Relaxed point defects in Zn2V2O7 (C2/m)

Each is one defect in a periodic cell, named by the atoms that it adds and removes. Nearby atoms may have rearranged, and its site needn't be the most stable one. Unless it was free, the lattice is the bulk crystal's, which may come from another functional.

One Zn vacancy (O56V16Zn15), relaxed in r2SCAN:
87
Lattice="3.9681 0 9.5882 6.5759 8.4356 -0.0233 -17.1199 0 -9.5415" pbc="T T T"
V -15.912 0.317 -7.768
V -12.758 4.279 -7.675
V -9.418 4.397 -6.711
V -6.466 8.371 -6.605
O -15.12 0.184 -6.172
O -12.117 4.251 -6.067
O -9.641 2.94 -5.811
O -9.854 5.788 -5.817
O -12.739 1.314 -5.723
O -6.637 6.965 -5.604
Zn -8.565 1.485 -4.89
Zn -11.516 2.682 -4.932
Zn -5.102 5.741 -4.909
Zn -8.583 6.801 -4.644
O -10.513 1.369 -3.857
O -7.425 2.665 -3.655
O -4.398 7.063 -3.721
O -1.92 8.239 -3.596
O -5.044 4.276 -3.393
O -8.289 5.25 -3.392
V -10.753 0.022 -2.846
O -6.088 0.152 -2.787
V -8.049 3.84 -2.567
O -2.533 4.442 -2.226
O -12.313 0.364 -2.123
V -1.096 8.309 -2.026
V -4.265 4.291 -1.883
O -9.535 3.156 -1.811
O 0.133 4.139 -1.38
O -3.161 8.253 -1.391
O -0.84 6.852 -1.29
O 2.798 8.406 -1.338
O -1.521 1.463 -1.167
O -6.992 4.143 -1.248
O -4.518 2.863 -0.986
O -4.694 5.653 -0.958
O -7.745 7.184 -0.997
O -7.589 1.219 -0.921
O -11.136 2.32 -0.22
Zn -9.352 1.53 -0.075
Zn -3.238 1.568 -0.102
Zn -6.637 5.83 -0.043
Zn 3.314 6.915 -0.032
Zn -6.444 2.679 0.05
Zn -0.144 5.726 0.102
Zn -3.495 6.897 0.082
O 1.204 1.837 0.78
O -2.162 5.686 0.85
O 4.618 5.687 0.942
O 1.29 6.933 0.893
O -5.438 7.319 0.929
O -5.509 1.297 1.08
O -8.415 2.86 1.093
O -2.397 2.881 1.156
O -2.938 0.059 1.279
O -6.228 4.341 1.338
O -9.861 0.167 1.351
O -0.11 4.386 1.525
V -2.114 4.29 1.922
V 0.823 8.283 1.863
O 2.618 4.323 2.074
O -0.878 8.062 2.246
O -0.446 0.388 2.424
O -3.814 4.616 2.553
V -2.141 0.118 2.793
V 1.042 4.258 2.825
O 1.64 8.347 3.367
O 0.979 2.826 3.643
O -1.523 4.149 3.603
O 4.193 7.109 3.656
O -2.632 1.407 3.778
O 0.912 5.579 3.917
Zn 2.304 6.83 4.593
Zn 5.368 5.809 4.742
Zn 1.797 1.563 4.918
Zn -1.59 2.667 4.999
O 3.401 5.531 5.707
O -0.08 1.514 5.759
O 3.068 2.838 5.837
O 6.454 7.1 5.776
O 5.702 4.137 6.147
O 8.87 8.411 6.056
V -0.422 0.072 6.672
V 3.059 4.228 6.744
V 3.058 0.144 7.646
V 5.954 3.994 7.827
O 6.412 5.434 8.433

Na in place of one Zn atom (NaO42V12Zn11, charge -1), loosely relaxed in r2SCAN:
66
Lattice="-1.3039 8.4356 4.8058 -1.3039 -8.4356 4.8058 8.56 -4.2178 4.7708" pbc="T T T"
V 1.074 0.085 1.913
V 0.77 -4.178 2.965
O 1.68 0.001 3.515
O 1.029 -5.639 3.711
O 0.703 2.802 3.715
O 4.093 -1.411 3.787
O 1.187 -2.895 3.957
Zn 5.251 -2.713 4.729
Zn 2.297 -1.533 4.727
Zn -1.226 2.666 4.743
Zn -1.116 5.794 4.736
Zn 2.092 -6.951 4.816
Zn 1.819 1.527 4.818
O 3.22 -5.629 5.825
O -0.062 1.421 5.772
O 3.084 2.713 5.761
O 0.363 -7.03 5.875
O 3.326 -2.754 5.934
O -0.423 -1.417 5.892
O 6.302 -1.428 5.892
O 0.019 7.058 5.862
O 2.608 -8.523 6.107
O 5.378 -4.233 6.101
O 1.977 -0.148 6.128
O -1.391 4.278 6.068
O -1.301 -4.142 6.24
V 6.236 0.042 6.674
V 2.74 4.166 6.653
O 1.047 4.279 6.728
V 3.075 -4.213 6.763
O 7.917 -3.795 6.818
V -0.265 0.005 6.757
O 4.509 0.204 7.049
O 1.34 -4.168 7.136
O -1.888 0.335 7.398
O 4.976 -8.397 7.65
V -0.323 -4.201 7.64
V 6.341 -4.097 7.551
V 2.885 -0.034 7.644
V 3.251 -8.439 7.695
O 7.456 -8.232 8.214
O 6.413 -5.569 8.312
O 3.792 -4.313 8.346
O 0.545 -0.153 8.311
O 6.918 0.001 8.261
O 3.397 4.122 8.252
O 2.716 -7.046 8.496
O 2.592 1.398 8.527
O 5.703 -11.348 8.559
O 2.91 -1.43 8.583
O 6.174 2.792 8.602
O -0.557 -2.837 8.655
O 6.044 -2.813 8.652
Na 7.242 -10.118 9.595
Zn 6.991 -6.877 9.639
Zn 3.966 -2.743 9.648
Zn 3.743 2.659 9.571
Zn 3.673 -5.836 9.719
Zn 0.685 -1.618 9.695
O 5.118 -6.999 10.427
O 4.834 1.291 10.399
O 1.93 -2.893 10.551
O 5.038 -1.482 10.718
O 4.195 -4.328 10.951
V 5.201 0.028 11.432
V 4.979 -4.22 12.485

Na in place of one Zn atom (NaO42V12Zn11, charge +1), loosely relaxed in r2SCAN:
66
Lattice="-1.3039 8.4356 4.8058 -1.3039 -8.4356 4.8058 8.56 -4.2178 4.7708" pbc="T T T"
V 1.047 -0.279 1.809
O -0.488 0.231 2.562
V 1.21 -4.227 2.936
O 1.967 -0.287 3.358
O 1.158 2.731 3.544
O 4.343 -1.328 3.708
O 0.959 -5.634 3.822
O 0.659 -2.913 3.894
Na -1.234 -5.635 4.746
Zn -1.203 -2.609 4.664
Zn 1.809 -1.561 4.943
Zn 2.024 1.612 4.876
O -0.565 -7.736 5.027
Zn 5.059 -5.705 4.984
Zn 5.076 -2.629 5
O 3.186 -2.754 5.742
O 0.056 1.5 5.69
O 3.141 -5.576 5.819
O 6.396 -1.437 5.828
O -0.078 -1.278 5.765
O 3.212 2.95 5.854
O 1.669 -8.424 5.964
O 2.509 0.069 6.059
O -0.489 6.625 6.104
O 5.479 -4.198 6.249
O -1.483 -3.84 6.233
O -0.966 4.062 6.276
V 5.937 -8.312 6.626
V 6.512 0.048 6.583
O 4.191 -8.196 6.687
V 2.726 -4.146 6.696
V -0.344 0.142 6.669
O 1.036 -4.024 6.774
V 3.286 4.341 6.814
O 1.666 4.414 7.513
V 2.637 -8.416 7.621
O 4.915 0.045 7.584
V 6.364 -4.13 7.722
V 3.214 0.087 7.652
V -0.566 -4.172 7.823
O 6.509 2.398 8.029
O 0.532 0.03 8.129
O 6.599 -8.24 8.162
O 3.417 -4.18 8.295
O 7.402 -0.165 8.349
O 4.314 4.291 8.379
O 2.559 -6.995 8.527
O 2.79 1.516 8.544
O 6.094 -5.521 8.643
O 2.806 -1.329 8.557
O 5.898 -2.782 8.676
O -0.221 -2.915 8.881
O 6.58 -11.993 9.364
Zn 0.99 -1.503 9.444
Zn 3.789 -5.72 9.511
Zn 0.91 1.537 9.454
Zn 3.996 -2.633 9.555
Zn 6.984 1.301 9.662
Zn 7.04 -1.612 9.781
O 4.712 -7.217 10.307
O 5.16 1.476 10.444
O 2.075 -2.682 10.693
O 5.085 -1.359 10.696
O 4.135 -4.249 10.963
O 6.532 -3.882 11.863
V 4.964 -4.441 12.51

Sn in place of one V atom (O42SnV11Zn12, charge -1), loosely relaxed in r2SCAN:
66
Lattice="-1.3039 8.4356 4.8058 -1.3039 -8.4356 4.8058 8.56 -4.2178 4.7708" pbc="T T T"
Sn 1.214 0.017 1.836
V 1.068 -4.016 2.775
O 2.008 -0.028 3.644
O 1.235 -5.39 3.683
O 0.543 -2.648 3.7
O 0.592 2.609 3.729
O 4.252 -1.39 3.974
Zn 5.454 -2.68 4.74
Zn 1.978 -6.842 4.819
Zn -1.279 -2.658 4.764
Zn -1.234 2.64 4.774
Zn 1.758 -1.585 4.898
Zn 1.796 1.53 4.899
O 0.036 -6.814 5.546
O -0.087 6.825 5.575
O 2.877 -2.941 5.738
O 3.382 -5.786 5.794
O 6.614 -1.431 5.841
O 2.808 2.914 5.817
O -0.125 -1.471 5.91
O -0.166 1.38 5.924
O 5.32 -4.113 6.11
O -1.158 4.111 6.139
O -1.107 -4.196 6.174
O 1.989 -0.016 6.227
O 2.059 -8.459 6.256
V 3.097 -4.331 6.665
V 6.43 0.062 6.676
V 3.027 4.351 6.654
V 6.204 -8.478 6.766
V -0.285 -0.05 6.839
O 4.692 0.153 6.868
O 7.849 -4.109 7.129
O 1.38 4.838 7.077
O 4.524 -8.376 7.183
O 1.453 -4.744 7.166
V -0.194 -4.442 7.624
V 6.238 -4.132 7.638
V 3.087 0.032 7.573
V 2.874 -8.417 7.864
O 3.716 4.198 8.248
O 7.003 -8.534 8.309
O 3.832 -4.177 8.251
O 7.007 0.08 8.302
O 2.998 -1.388 8.435
O 0.424 -0.051 8.42
O 5.969 -11.289 8.544
O 6.08 -5.599 8.523
O -0.154 -3.057 8.529
O 2.816 1.378 8.549
O 6.044 -2.765 8.646
O 5.893 2.775 8.59
O 2.889 -6.995 8.786
Zn 4.222 -5.766 9.482
Zn 7.139 -10.026 9.623
Zn 3.943 -2.653 9.589
Zn 3.931 2.629 9.611
Zn 0.542 -1.647 9.706
Zn 7.021 1.54 9.695
O 2.059 -2.672 10.509
O 5.394 -6.947 10.575
O 5.164 1.392 10.636
O 5.066 -1.468 10.689
O 4 -4.347 10.905
O 6.536 -4.315 12.006
V 4.858 -4.29 12.438

Sn in place of one V atom (O42SnV11Zn12, charge +1), loosely relaxed in r2SCAN:
66
Lattice="-1.3039 8.4356 4.8058 -1.3039 -8.4356 4.8058 8.56 -4.2178 4.7708" pbc="T T T"
O 0.299 1.207 1.587
Sn 1.24 -0.633 2.09
V 0.767 -4.245 2.943
O 0.875 -2.522 3.333
O 2.018 -0.054 3.764
O 4.284 -1.346 3.853
O 0.789 2.912 3.987
O 0.625 -5.597 4.109
Zn 5.512 -2.6 4.657
Zn -1.077 2.689 4.708
Zn -1.291 -5.829 4.863
Zn 1.938 1.573 4.898
Zn 1.802 -1.622 4.971
O -0.063 6.796 5.269
O 3.409 -5.715 5.687
O -0.088 -1.455 5.723
O 2.926 -2.898 5.826
O 6.584 -1.323 5.76
O 3.18 2.802 5.848
O -0.118 1.38 5.883
O 5.339 -4.056 6.031
O -0.984 -4.26 6.101
O 1.904 -8.378 6.223
O -1.136 4.065 6.168
O 2.003 -0.033 6.299
V 6.24 -8.347 6.727
V 3.183 -4.328 6.665
V -0.22 -0.058 6.748
V 6.318 0.082 6.66
V 2.786 4.179 6.813
O 7.888 -4.043 6.903
O 4.551 -8.238 7.103
O 4.62 -0.03 7.051
O 1.577 -4.766 7.23
O -1.933 -0.134 7.187
O 1.171 3.887 7.433
V -0.091 -4.339 7.592
V 6.126 -4.058 7.625
V 2.997 -0.056 7.71
V 2.892 -8.369 7.751
O 7.165 -8.313 8.239
O 4.087 -4.22 8.226
O -0.021 -2.812 8.187
O 7.095 0.099 8.206
O 3.745 4.288 8.237
O 6.408 -5.515 8.373
O 0.477 0.049 8.358
O 5.863 2.808 8.406
O 6.099 -11.227 8.545
O 6.158 -2.647 8.587
O 2.834 1.392 8.553
O 2.823 -6.965 8.669
O 2.791 -1.439 8.703
Zn 4.107 -2.589 9.545
Zn 0.65 -1.573 9.542
Zn 0.839 1.63 9.484
Zn 6.994 1.558 9.516
Zn 4.011 2.705 9.531
Zn 7.097 -6.844 9.687
Zn 3.78 -5.7 9.759
O 5.224 -6.918 10.51
O 5.242 1.452 10.518
O 5.096 -1.348 10.689
O 4.146 -4.082 10.846
O 1.535 -2.821 10.76
V 4.95 -4.197 12.383

Sn in place of one V atom (O42SnV11Zn12, charge +2, atomic moments summing to 0.9 μB), loosely relaxed in r2SCAN:
66
Lattice="-1.3039 8.4356 4.8058 -1.3039 -8.4356 4.8058 8.56 -4.2178 4.7708" pbc="T T T"
O 0.271 1.258 1.608
Sn 1.276 -0.808 2.165
O -0.526 0.312 2.194
V 0.77 -4.295 2.939
O 0.945 -2.571 3.366
O 2.03 -0.087 3.792
O 0.757 2.763 3.83
O 4.333 -1.293 3.883
O 0.566 -5.653 4.089
Zn 5.513 -2.602 4.665
Zn -1.081 2.661 4.698
Zn 1.928 1.563 4.907
Zn 1.862 -1.634 5.04
O -0.147 6.905 5.224
O 3.388 -5.687 5.673
O 6.596 -1.29 5.72
O 3.036 -2.915 5.821
O -0.024 -1.473 5.774
O 3.128 2.829 5.842
O -0.062 1.38 5.864
O -0.999 -4.201 6.033
O 5.538 -4.091 6.012
O -1.043 4.068 6.134
O 1.859 -8.395 6.246
O 2.081 -0.024 6.327
V 6.336 0.097 6.643
V 6.223 -8.306 6.693
V 3.082 -4.357 6.676
V -0.221 -0.05 6.745
V 2.739 4.174 6.861
O 4.533 -8.196 7.045
O 4.674 -0.055 7.143
O 1.491 -4.712 7.2
V -0.219 -4.337 7.58
O 1.179 3.76 7.555
V 5.909 -4.077 7.706
V 2.888 -8.344 7.753
V 3.025 -0.087 7.752
O 7.216 0.101 8.15
O 7.188 -8.266 8.18
O 4.097 -4.293 8.203
O -0.116 -2.869 8.294
O 0.469 0.045 8.347
O 5.873 2.781 8.322
O 3.747 4.291 8.251
O 6.572 -5.454 8.359
O 6.119 -11.262 8.57
O 2.8 -6.916 8.631
O 6.13 -2.618 8.561
O 2.847 1.344 8.616
O 2.751 -1.5 8.718
Zn 7.196 -9.92 9.51
Zn 0.638 -1.558 9.535
Zn 7.021 1.541 9.466
Zn 0.808 1.617 9.496
Zn 4.027 2.704 9.511
Zn 4.1 -2.543 9.595
Zn 7.123 -6.787 9.677
Zn 3.705 -5.73 9.85
O 5.208 -6.909 10.477
O 5.274 1.467 10.481
O 5.143 -1.314 10.681
O 4.1 -4.05 10.833
O 1.361 -2.799 10.865
O 6.614 -4.337 11.874
V 4.949 -4.201 12.355

Sn in place of one V atom (O42SnV11Zn12, charge +3), loosely relaxed in r2SCAN:
66
Lattice="-1.3039 8.4356 4.8058 -1.3039 -8.4356 4.8058 8.56 -4.2178 4.7708" pbc="T T T"
Sn 1.164 -0.831 2.215
O -0.291 0.611 2.178
O 0.612 1.728 2.17
V 0.784 -4.263 2.878
O 0.713 -2.564 3.418
O 0.639 2.369 3.547
O 4.415 -1.423 3.838
O 2.103 -0.232 3.811
O 0.614 -5.595 4.014
Zn 5.646 -2.645 4.669
Zn -1.24 2.519 4.813
Zn 2 1.467 4.89
Zn 1.824 -1.678 5.108
O -0.062 6.681 5.343
O 6.721 -1.226 5.664
O 3.324 -5.741 5.758
O -0.033 -1.36 5.782
O 3.064 2.845 5.815
O -0.856 -4.034 5.905
O 2.817 -3.042 5.932
O 0.108 1.516 5.879
O 5.595 -4.062 6.022
O -1.1 4.016 6.087
O 1.807 -8.457 6.269
O 2.164 -0.033 6.351
V 6.438 0.134 6.609
V -0.205 0.062 6.731
V 2.854 -4.471 6.788
V 2.851 4.21 6.83
O 4.447 -8.196 6.994
O 4.819 0.035 7.206
O 1.291 -4.917 7.307
O 1.208 4.088 7.428
V -0.425 -4.28 7.524
V 5.733 -4.024 7.735
V 2.834 -8.447 7.783
V 3.123 -0.037 7.75
O 7.079 -8.273 8.114
O 7.488 0.07 8.073
O 3.959 -4.353 8.236
O -0.022 -2.884 8.239
O 6.588 -5.328 8.311
O 6.123 2.732 8.267
O 3.808 4.174 8.261
O 6.07 -2.539 8.45
O 0.338 0.047 8.372
O 6.186 -11.313 8.619
O 2.776 1.38 8.594
O 2.769 -7.051 8.739
O 2.719 -1.421 8.668
Zn 7.226 -9.852 9.393
Zn 7.211 -6.684 9.504
Zn 7.012 1.452 9.497
Zn 0.819 1.562 9.516
Zn 0.607 -1.548 9.581
Zn 3.905 2.702 9.633
Zn 3.723 -5.794 9.831
Zn 3.644 -2.536 9.898
O 5.298 -6.9 10.429
O 5.211 1.407 10.38
O 5.034 -1.391 10.677
O 1.707 -2.767 10.751
O 4.063 -4.16 10.87
V 4.823 0.093 11.442
O 6.618 -4.102 11.684
V 5.012 -4.22 12.34

Ru in place of one V atom (O42RuV11Zn12, charge -1), loosely relaxed in r2SCAN:
66
Lattice="-1.3039 8.4356 4.8058 -1.3039 -8.4356 4.8058 8.56 -4.2178 4.7708" pbc="T T T"
Ru 1.24 -0.095 1.83
V 0.919 -4.13 2.876
O 1.974 -0.101 3.581
O 0.486 -2.695 3.721
O 0.741 -5.518 3.817
O 0.683 2.675 3.754
O 4.315 -1.395 3.981
Zn -1.176 2.654 4.731
Zn 5.542 -2.672 4.764
Zn 1.845 -6.823 4.906
Zn 1.66 -1.588 4.921
Zn 1.897 1.561 4.874
O 3.316 -5.731 5.624
O -0.059 6.846 5.582
O -0.06 -6.957 5.715
O 2.862 -2.864 5.774
O 2.918 2.943 5.805
O 6.732 -1.508 5.89
O -0.145 -1.394 5.893
O -0.092 1.453 5.919
O -1.081 -4.157 6.145
O 5.293 -4.119 6.121
O -1.128 4.132 6.138
O 1.943 -8.507 6.242
O 2.085 0 6.167
V 3.124 -4.3 6.604
V 6.079 -8.408 6.734
V 6.417 -0.035 6.715
V -0.291 0.04 6.833
V 2.957 4.318 6.763
O 4.7 -0.239 7.013
O 4.378 -8.281 7.054
O 1.443 -4.742 7.062
O 7.891 -4.251 7.11
O 1.322 4.508 7.388
V -0.158 -4.382 7.609
V 6.306 -4.173 7.634
V 3.062 -0.077 7.608
V 2.79 -8.446 7.866
O 3.748 -4.19 8.229
O 3.886 4.193 8.24
O 6.858 -8.478 8.275
O 7.08 0.103 8.308
O 0.498 0.078 8.385
O 6.023 -11.239 8.531
O -0.073 -2.98 8.499
O 3.02 1.357 8.454
O 5.999 2.771 8.537
O 6.03 -5.612 8.574
O 2.761 -1.436 8.594
O 6.1 -2.785 8.657
O 2.77 -7.017 8.793
Zn 4.145 -5.779 9.477
Zn 4.023 -2.672 9.538
Zn 7.22 -9.991 9.585
Zn 7.212 -6.85 9.568
Zn 0.749 -1.572 9.595
Zn 3.947 2.66 9.603
Zn 7.006 1.549 9.728
O 5.218 -7.063 10.575
O 5.006 -1.368 10.629
O 5.165 1.463 10.647
O 1.963 -2.697 10.705
O 4.141 -4.288 10.838
O 6.579 -4.208 12.033
V 4.863 -4.253 12.428

Ru in place of one V atom (O42RuV11Zn12, charge +1, atomic moments summing to 1.8 μB), loosely relaxed in r2SCAN:
66
Lattice="-1.3039 8.4356 4.8058 -1.3039 -8.4356 4.8058 8.56 -4.2178 4.7708" pbc="T T T"
Ru 1.223 -0.016 1.896
O -0.496 -0.112 2.697
V 1.101 -4.255 2.921
O 2.005 -0.046 3.544
O 0.761 -2.805 3.774
O 4.216 -1.365 3.795
O 0.95 2.795 3.753
O 0.67 -5.634 3.875
Zn -1.189 -2.606 4.693
Zn 5.184 -5.769 4.856
Zn 5.161 -2.689 4.908
Zn 1.878 -1.617 4.971
Zn 1.882 1.584 4.985
O 6.408 -1.417 5.733
O -0.234 6.989 5.712
O 3.254 -5.651 5.766
O 3.237 -2.826 5.758
O -0.011 -1.405 5.798
O -0.05 1.42 5.774
O 3.148 2.844 5.771
O -0.313 -6.926 5.917
O 1.867 -8.385 6.076
O -1.356 -4.134 6.08
O 2.38 -0.014 6.142
O 5.61 -4.251 6.159
O -0.938 4.207 6.17
V 2.867 -4.242 6.675
V -0.422 0.006 6.691
V 6.443 -0.019 6.684
V 3.133 4.235 6.743
O 4.413 -8.442 6.796
O 1.16 -4.228 6.868
O 4.823 -0.134 7.514
O 1.502 4.058 7.532
V 2.855 -8.424 7.661
V 6.364 -4.255 7.706
V -0.468 -4.21 7.681
V 3.126 -0.039 7.702
O 6.859 -8.359 8.197
O 3.616 -4.21 8.221
O 0.341 0.038 8.238
O 7.323 -0.03 8.285
O 4.017 4.239 8.322
O 6.176 2.792 8.502
O 6.255 -11.252 8.568
O 2.874 -7.017 8.553
O -0.351 -2.804 8.579
O 6.028 -2.809 8.575
O 2.764 1.394 8.566
O 5.98 -5.629 8.673
O 2.733 -1.436 8.653
Zn 0.822 1.61 9.431
Zn 7.267 -9.874 9.477
Zn 3.984 -5.715 9.55
Zn 4.134 -2.636 9.455
Zn 0.84 -1.522 9.461
Zn 7.062 1.467 9.634
Zn 7.193 -1.572 9.656
O 5.198 1.418 10.524
O 5.265 -1.394 10.582
O 4.918 -7.027 10.664
O 1.629 -2.747 10.759
O 3.915 -4.103 10.873
V 4.837 0.013 11.447
O 6.438 -4.237 11.646
V 4.803 -4.202 12.449

Ru in place of one V atom (O42RuV11Zn12, charge +3), loosely relaxed in r2SCAN:
66
Lattice="-1.3039 8.4356 4.8058 -1.3039 -8.4356 4.8058 8.56 -4.2178 4.7708" pbc="T T T"
Ru 0.876 0.042 1.916
V 0.93 -4.24 2.862
O 1.524 0.013 3.51
O 0.812 -2.765 3.728
O 0.945 2.796 3.704
O 0.744 -5.663 3.802
O 3.86 -1.364 3.789
Zn -1.068 -2.641 4.759
Zn 5.087 -2.646 4.88
Zn 2.01 -1.636 4.907
Zn 1.953 1.675 4.959
O 6.427 -1.404 5.603
O -0.027 1.396 5.748
O -0.146 -6.96 5.831
O 3.251 -2.852 5.818
O 0.144 -1.466 5.845
O -0.225 7.03 5.834
O 2.931 -5.64 5.926
O 3.227 2.843 5.907
O -1.072 -4.201 6.04
O -0.991 4.189 6.037
O 5.396 -4.358 6.091
O 2.28 0.046 6.122
O 1.902 -8.443 6.189
V 6.315 -0.036 6.619
V -0.198 -0.025 6.694
V 2.913 -4.221 6.792
V 3.007 4.287 6.819
O 7.769 -4.13 6.933
O 4.557 -8.439 7.144
O -1.881 -0.173 7.058
O 1.313 -3.955 7.345
O 4.708 -0.033 7.32
O 1.367 4.188 7.344
V 2.884 -8.423 7.654
V -0.452 -4.165 7.709
V 3.008 0.022 7.706
V 5.763 -4.272 7.793
O 7.185 -8.403 8.122
O 7.281 -0.094 8.113
O 3.932 -4.328 8.323
O 0.572 0.025 8.269
O 3.917 4.341 8.297
O 6.177 -2.777 8.437
O 6.341 -11.275 8.508
O 2.563 -7.047 8.604
O 6.374 -5.611 8.581
O 2.755 -1.429 8.587
O 6.103 2.762 8.554
O -0.604 -2.758 8.71
O 2.819 1.447 8.66
Zn 7.237 -9.89 9.48
Zn 0.78 -1.569 9.508
Zn 7.235 1.441 9.461
Zn 0.823 1.595 9.462
Zn 4.192 2.654 9.475
Zn 7.183 -1.62 9.63
Zn 3.715 -5.861 9.781
Zn 3.796 -2.599 9.771
O 5.086 -7.041 10.528
O 5.212 -1.44 10.541
O 5.252 1.343 10.524
O 1.869 -2.733 10.674
O 4.152 -4.187 10.912
V 4.947 -0.021 11.463
V 5.026 -4.249 12.412

Ru in place of one V atom (O42RuV11Zn12, atomic moments summing to 0.9 μB), loosely relaxed in r2SCAN:
66
Lattice="-1.3039 8.4356 4.8058 -1.3039 -8.4356 4.8058 8.56 -4.2178 4.7708" pbc="T T T"
Ru 1.245 -0.139 1.79
V 0.91 -4.146 2.89
O 1.963 -0.107 3.538
O 0.49 -2.707 3.727
O 0.702 -5.535 3.846
O 0.708 2.707 3.779
O 4.299 -1.393 3.99
Zn -1.161 2.651 4.735
Zn 5.548 -2.67 4.764
Zn 1.884 -6.827 4.863
Zn 1.669 -1.6 4.92
Zn 1.908 1.578 4.875
O 3.298 -5.732 5.655
O -0.223 6.818 5.685
O -0.059 -6.977 5.772
O 2.881 -2.859 5.784
O 2.94 2.943 5.826
O 6.738 -1.501 5.87
O -0.136 -1.396 5.884
O -0.097 1.445 5.912
O 5.299 -4.115 6.136
O 2.103 0.006 6.136
O -1.118 4.137 6.14
O 1.921 -8.566 6.201
O -1.083 -4.157 6.165
V 3.114 -4.289 6.628
V 6.054 -8.428 6.738
V 6.447 -0.024 6.687
V -0.299 0.033 6.823
V 2.954 4.315 6.78
O 4.345 -8.315 7.043
O 4.722 -0.186 6.978
O 1.427 -4.675 7.097
O 7.92 -4.219 7.102
O 1.317 4.483 7.416
V -0.173 -4.329 7.649
V 6.318 -4.159 7.63
V 3.089 -0.047 7.57
V 2.769 -8.464 7.858
O 3.746 -4.181 8.25
O 6.85 -8.466 8.269
O 7.088 0.077 8.296
O 3.891 4.197 8.253
O 0.498 0.081 8.374
O 2.991 1.377 8.426
O 6.046 -11.243 8.541
O 6.038 -5.592 8.546
O 6 2.766 8.548
O -0.107 -2.922 8.556
O 6.122 -2.787 8.638
O 2.802 -1.415 8.568
O 2.749 -7.03 8.779
Zn 4.132 -5.783 9.476
Zn 0.95 -1.558 9.496
Zn 7.248 -9.978 9.578
Zn 7.205 -6.843 9.569
Zn 3.994 -2.68 9.579
Zn 3.909 2.664 9.611
Zn 6.907 1.473 9.701
O 5.25 -7.049 10.545
O 5.015 -1.381 10.634
O 5.112 1.443 10.64
O 1.994 -2.705 10.713
O 4.151 -4.302 10.849
O 6.579 -4.225 12.032
V 4.866 -4.259 12.437

Ru in place of one V atom (O42RuV11Zn12, charge +2, atomic moments summing to 0.9 μB), loosely relaxed in r2SCAN:
66
Lattice="-1.3039 8.4356 4.8058 -1.3039 -8.4356 4.8058 8.56 -4.2178 4.7708" pbc="T T T"
Ru 0.96 0.038 1.907
V 0.943 -4.215 2.832
O 1.541 0.072 3.553
O 0.812 -5.625 3.749
O 0.812 -2.751 3.729
O 0.783 2.828 3.791
O 3.904 -1.366 3.864
Zn 1.974 -6.86 4.773
Zn -1.029 -2.657 4.754
Zn -1.249 2.635 4.792
Zn 5.115 -2.661 4.878
Zn 2.012 -1.618 4.907
Zn 1.906 1.666 4.935
O 6.46 -1.401 5.629
O -0.084 -6.932 5.755
O 3.214 -2.896 5.828
O -0.045 1.377 5.803
O 3.208 2.853 5.824
O -0.324 7.042 5.76
O 3.02 -5.694 5.908
O 0.149 -1.475 5.888
O -1.072 4.191 6.04
O 5.427 -4.33 6.068
O -1.06 -4.161 6.081
O 2.266 0.051 6.124
O 1.861 -8.524 6.227
V 6.298 -0.004 6.621
V -0.21 -0.04 6.738
V 2.975 -4.278 6.803
V 3.019 4.291 6.762
O 7.803 -3.96 6.934
O 4.544 -8.469 7.14
O -1.895 -0.192 7.107
O 1.346 4.255 7.198
O 4.688 -0.08 7.281
O 1.362 -4.122 7.411
V 2.889 -8.456 7.674
V -0.407 -4.152 7.722
V 6.006 -4.238 7.723
V 2.993 0.009 7.701
O 7.231 0 8.117
O 7.15 -8.454 8.181
O 4.025 -4.323 8.284
O 0.576 0.041 8.307
O 3.829 4.312 8.29
O 6.245 -11.292 8.503
O 6.172 -2.759 8.517
O 6.01 2.753 8.534
O 2.602 -7.046 8.566
O 6.428 -5.605 8.582
O 2.749 -1.463 8.562
O 2.837 1.422 8.642
O -0.554 -2.739 8.679
Zn 0.83 -1.579 9.497
Zn 7.147 1.47 9.493
Zn 4.129 2.649 9.496
Zn 7.121 -9.932 9.584
Zn 3.731 -5.822 9.707
Zn 3.887 -2.637 9.672
O 5.05 -7.025 10.511
O 5.185 -1.44 10.556
O 5.212 1.354 10.567
O 1.925 -2.705 10.673
O 4.12 -4.193 10.91
V 4.955 -0.041 11.491
V 4.996 -4.263 12.41

Sc in place of one V atom (O42ScV11Zn12, charge -2), loosely relaxed in r2SCAN:
66
Lattice="-1.3039 8.4356 4.8058 -1.3039 -8.4356 4.8058 8.56 -4.2178 4.7708" pbc="T T T"
Sc 1.178 -0.009 1.866
V 1.069 -3.993 2.791
O 1.187 -5.373 3.701
O 0.526 -2.603 3.687
O 2.103 -0.01 3.7
O 0.546 2.611 3.741
O 4.313 -1.431 3.962
Zn 5.533 -2.673 4.73
Zn -1.279 -2.652 4.759
Zn 1.842 -6.835 4.915
Zn 1.72 -1.556 4.914
Zn 1.72 1.535 4.934
O -0.015 -6.841 5.582
O -0.107 6.826 5.574
O 3.362 -5.771 5.686
O 2.814 -2.929 5.749
O 6.694 -1.45 5.842
O 2.787 2.931 5.783
O -0.138 -1.466 5.929
O -0.201 1.382 5.936
O 5.289 -4.102 6.078
O -1.044 4.117 6.114
O -1.089 -4.169 6.195
O 2.078 -8.464 6.275
O 1.938 -0.001 6.274
V 3.092 -4.342 6.623
V 3.026 4.361 6.64
V 6.445 0.044 6.661
O 4.692 0.056 6.715
V 6.125 -8.457 6.787
V -0.289 -0.043 6.87
O 1.465 -4.827 7.145
O 4.488 -8.393 7.178
O 7.787 -4.103 7.161
O 1.422 4.839 7.18
V 3.137 0.009 7.539
V -0.17 -4.475 7.623
V 6.197 -4.134 7.634
V 2.723 -8.431 7.929
O 3.817 -4.185 8.205
O 3.822 4.2 8.187
O 7.009 -8.518 8.301
O 6.925 0.073 8.312
O 3.047 -1.39 8.433
O 0.425 -0.023 8.447
O 6 -11.278 8.514
O 6.064 -5.609 8.523
O -0.089 -3.09 8.524
O 3 1.374 8.486
O 5.907 2.761 8.578
O 5.996 -2.77 8.658
O 2.971 -6.981 8.763
Zn 4.255 -5.762 9.475
Zn 7.2 -10.012 9.589
Zn 3.974 -2.649 9.592
Zn 7.256 -1.577 9.567
Zn 3.967 2.642 9.614
Zn 0.467 -1.637 9.749
Zn 7.028 1.541 9.714
O 2.044 -2.677 10.486
O 5.413 -6.943 10.6
O 5.101 -1.426 10.675
O 5.176 1.413 10.671
O 4.041 -4.332 10.855
O 6.534 -4.324 12.026
V 4.839 -4.297 12.43
